Relaxed structures: P213 CoSi(100) on Fm-3m Au(100)

4 cells of CoSi(100) on 9 of Au(100), with [001] along [011]; the film is strained by −0.3% and −0.3% in the plane and +0.5% along its normal. The learned potential PET-MAD placed the film on the substrate, for up to three pairs of terminations. DFT then relaxed up to 6 Å on each side of the interface, with the rest of the substrate held and the rest of the film rigid, and the same atoms of each slab alone.

The interface (54 Au, 48 Co and 48 Si atoms), relaxed in r2SCAN+rVV10:
150
Lattice="8.722 0 0 0 8.722 0 0 0 38.4" pbc="T T F"
Au 1.456 1.448 7.179
Au 4.364 1.448 7.179
Au 7.271 1.448 7.179
Au 1.456 4.355 7.179
Au 4.364 4.355 7.179
Au 7.271 4.355 7.179
Au 1.456 7.262 7.179
Au 4.364 7.262 7.179
Au 7.271 7.262 7.179
Au 0.001 2.9 9.216
Au 2.908 2.9 9.216
Au 5.816 2.9 9.216
Au 0.001 5.807 9.216
Au 2.908 5.807 9.216
Au 5.816 5.807 9.216
Au 0.001 8.715 9.216
Au 2.908 8.715 9.216
Au 5.816 8.715 9.216
Au 1.46 1.457 11.284
Au 4.368 1.457 11.284
Au 7.275 1.457 11.284
Au 1.46 4.364 11.284
Au 4.368 4.364 11.284
Au 7.275 4.364 11.284
Au 1.46 7.271 11.284
Au 4.368 7.271 11.284
Au 7.275 7.271 11.284
Au 2.944 0.018 13.325
Au 8.719 0.004 13.31
Au 0.003 2.942 13.315
Au 2.974 2.944 13.323
Au 2.966 5.815 13.319
Au 8.708 5.813 13.328
Au 5.799 8.72 13.332
Au 5.809 2.928 13.352
Au 5.801 5.806 13.355
Au 1.51 1.543 15.254
Au 7.232 1.457 15.33
Au 1.494 7.235 15.25
Au 1.59 4.393 15.366
Au 7.224 4.371 15.392
Au 7.181 7.26 15.393
Au 4.428 1.518 15.451
Au 4.406 7.218 15.464
Au 4.408 4.377 15.656
Au 0.037 0.03 17.173
Au 2.817 0.043 17.219
Au 0.095 2.949 17.252
Au 0.05 5.851 17.271
Au 6.044 2.682 17.641
Au 2.948 2.853 17.619
Au 2.867 5.976 17.603
Au 5.824 8.565 17.648
Au 5.956 5.576 17.809
Co 8.062 4.458 19.413
Si 0.177 2.26 19.524
Si 4.521 2.307 19.526
Co 3.729 4.486 19.538
Si 0.162 6.722 19.502
Si 4.502 6.711 19.485
Co 3.731 0.146 19.55
Co 8.019 0.137 19.58
Si 1.526 0.064 20.157
Si 1.526 4.41 20.213
Si 5.894 0.059 20.265
Si 5.91 4.413 20.266
Co 2.361 2.282 20.372
Co 6.739 2.299 20.382
Co 2.356 6.642 20.352
Co 6.717 6.627 20.37
Si 8.079 3.605 21.65
Co 0.217 5.724 21.62
Co 4.577 5.745 21.628
Co 0.222 1.371 21.656
Co 4.582 1.382 21.651
Si 3.712 3.604 21.67
Si 8.061 7.947 21.677
Si 3.696 7.961 21.67
Si 2.349 1.398 22.49
Si 6.712 1.408 22.5
Co 1.476 3.536 22.545
Si 2.346 5.761 22.48
Si 6.708 5.764 22.492
Co 1.469 7.894 22.538
Co 5.837 3.541 22.559
Co 5.829 7.891 22.554
Co 3.66 0.085 23.826
Co 8.023 0.082 23.822
Co 8.026 4.448 23.82
Co 3.66 4.45 23.826
Si 0.168 2.222 23.878
Si 4.526 2.221 23.88
Si 0.17 6.577 23.872
Si 4.525 6.58 23.877
Si 1.527 0.041 24.691
Si 5.888 0.041 24.691
Co 2.398 2.267 24.738
Co 6.759 2.267 24.738
Si 1.527 4.402 24.691
Si 5.888 4.402 24.691
Co 2.398 6.628 24.738
Co 6.759 6.628 24.738
Co 0.211 1.351 26.019
Co 4.572 1.351 26.019
Co 0.211 5.712 26.019
Co 4.572 5.712 26.019
Si 3.7 3.584 26.069
Si 8.061 3.584 26.069
Si 3.7 7.945 26.069
Si 8.061 7.945 26.069
Si 2.338 1.403 26.882
Si 6.699 1.403 26.882
Co 1.47 3.536 26.921
Co 5.831 3.536 26.921
Si 2.338 5.764 26.882
Si 6.699 5.764 26.882
Co 1.47 7.897 26.921
Co 5.831 7.897 26.921
Co 3.645 0.087 28.179
Co 8.006 0.087 28.179
Co 3.645 4.448 28.179
Co 8.006 4.448 28.179
Si 0.162 2.227 28.258
Si 4.523 2.227 28.258
Si 0.162 6.588 28.258
Si 4.523 6.588 28.258
Si 1.523 0.035 29.075
Si 5.884 0.035 29.075
Co 2.397 2.257 29.061
Co 6.758 2.257 29.061
Si 1.523 4.396 29.075
Si 5.884 4.396 29.075
Co 2.397 6.618 29.061
Co 6.758 6.618 29.061
Co 0.173 1.355 30.342
Co 4.534 1.355 30.342
Co 0.173 5.716 30.342
Co 4.534 5.716 30.342
Si 3.686 3.571 30.578
Si 8.047 3.571 30.578
Si 3.686 7.932 30.578
Si 8.047 7.932 30.578
Si 2.313 1.331 31.223
Si 6.674 1.331 31.223
Co 1.509 3.52 31.157
Co 5.87 3.52 31.157
Si 2.313 5.692 31.223
Si 6.674 5.692 31.223
Co 1.509 7.881 31.157
Co 5.87 7.881 31.157

The strained slab of P213 CoSi(100) alone (48 Co and 48 Si atoms), relaxed in r2SCAN+rVV10:
96
Lattice="8.722 0 0 0 8.722 0 0 0 25.6" pbc="T T F"
Co 3.711 0.156 6.997
Co 8.072 0.156 6.997
Si 0.16 2.343 6.96
Si 4.521 2.343 6.96
Co 3.711 4.517 6.997
Co 8.072 4.517 6.997
Si 0.16 6.704 6.96
Si 4.521 6.704 6.96
Si 1.536 0.092 7.584
Si 5.896 0.092 7.584
Si 1.536 4.454 7.584
Si 5.896 4.454 7.584
Co 2.373 2.309 7.794
Co 6.734 2.309 7.794
Co 2.373 6.67 7.794
Co 6.734 6.67 7.794
Co 0.237 1.405 9.079
Co 4.598 1.405 9.079
Si 3.724 3.623 9.095
Si 8.085 3.623 9.095
Co 0.237 5.765 9.079
Co 4.598 5.765 9.079
Si 3.724 7.984 9.095
Si 8.085 7.984 9.095
Si 2.366 1.425 9.909
Si 6.728 1.425 9.909
Si 2.366 5.787 9.909
Si 6.728 5.787 9.909
Co 1.49 3.566 9.963
Co 5.851 3.566 9.963
Co 1.49 7.927 9.963
Co 5.851 7.927 9.963
Co 3.68 0.109 11.25
Co 8.041 0.109 11.25
Si 0.186 2.246 11.299
Si 4.547 2.246 11.299
Co 3.68 4.47 11.25
Co 8.041 4.47 11.25
Si 0.186 6.607 11.299
Si 4.547 6.607 11.299
Si 1.544 0.067 12.112
Si 5.905 0.067 12.112
Si 1.544 4.428 12.112
Si 5.905 4.428 12.112
Co 2.415 2.292 12.16
Co 6.776 2.292 12.16
Co 2.415 6.653 12.16
Co 6.776 6.653 12.16
Co 0.229 1.377 13.441
Co 4.59 1.377 13.441
Co 0.229 5.738 13.441
Co 4.59 5.738 13.441
Si 3.717 3.61 13.49
Si 8.078 3.61 13.49
Si 3.717 7.971 13.49
Si 8.078 7.971 13.49
Si 2.356 1.429 14.303
Si 6.716 1.429 14.303
Co 1.487 3.562 14.343
Co 5.848 3.562 14.343
Si 2.356 5.79 14.303
Si 6.716 5.79 14.303
Co 1.487 7.923 14.343
Co 5.848 7.923 14.343
Co 3.662 0.113 15.6
Co 8.023 0.113 15.6
Co 3.662 4.474 15.6
Co 8.023 4.474 15.6
Si 0.179 2.253 15.679
Si 4.54 2.253 15.679
Si 0.179 6.614 15.679
Si 4.54 6.614 15.679
Si 1.54 0.06 16.496
Si 5.901 0.06 16.496
Co 2.415 2.283 16.483
Co 6.776 2.283 16.483
Si 1.54 4.421 16.496
Si 5.901 4.421 16.496
Co 2.415 6.644 16.483
Co 6.776 6.644 16.483
Co 0.19 1.381 17.763
Co 4.551 1.381 17.763
Co 0.19 5.741 17.763
Co 4.551 5.741 17.763
Si 3.703 3.597 17.999
Si 8.064 3.597 17.999
Si 3.703 7.958 17.999
Si 8.064 7.958 17.999
Si 2.331 1.356 18.644
Si 6.692 1.356 18.644
Co 1.526 3.546 18.579
Co 5.887 3.546 18.579
Si 2.331 5.717 18.644
Si 6.692 5.717 18.644
Co 1.526 7.907 18.579
Co 5.887 7.907 18.579
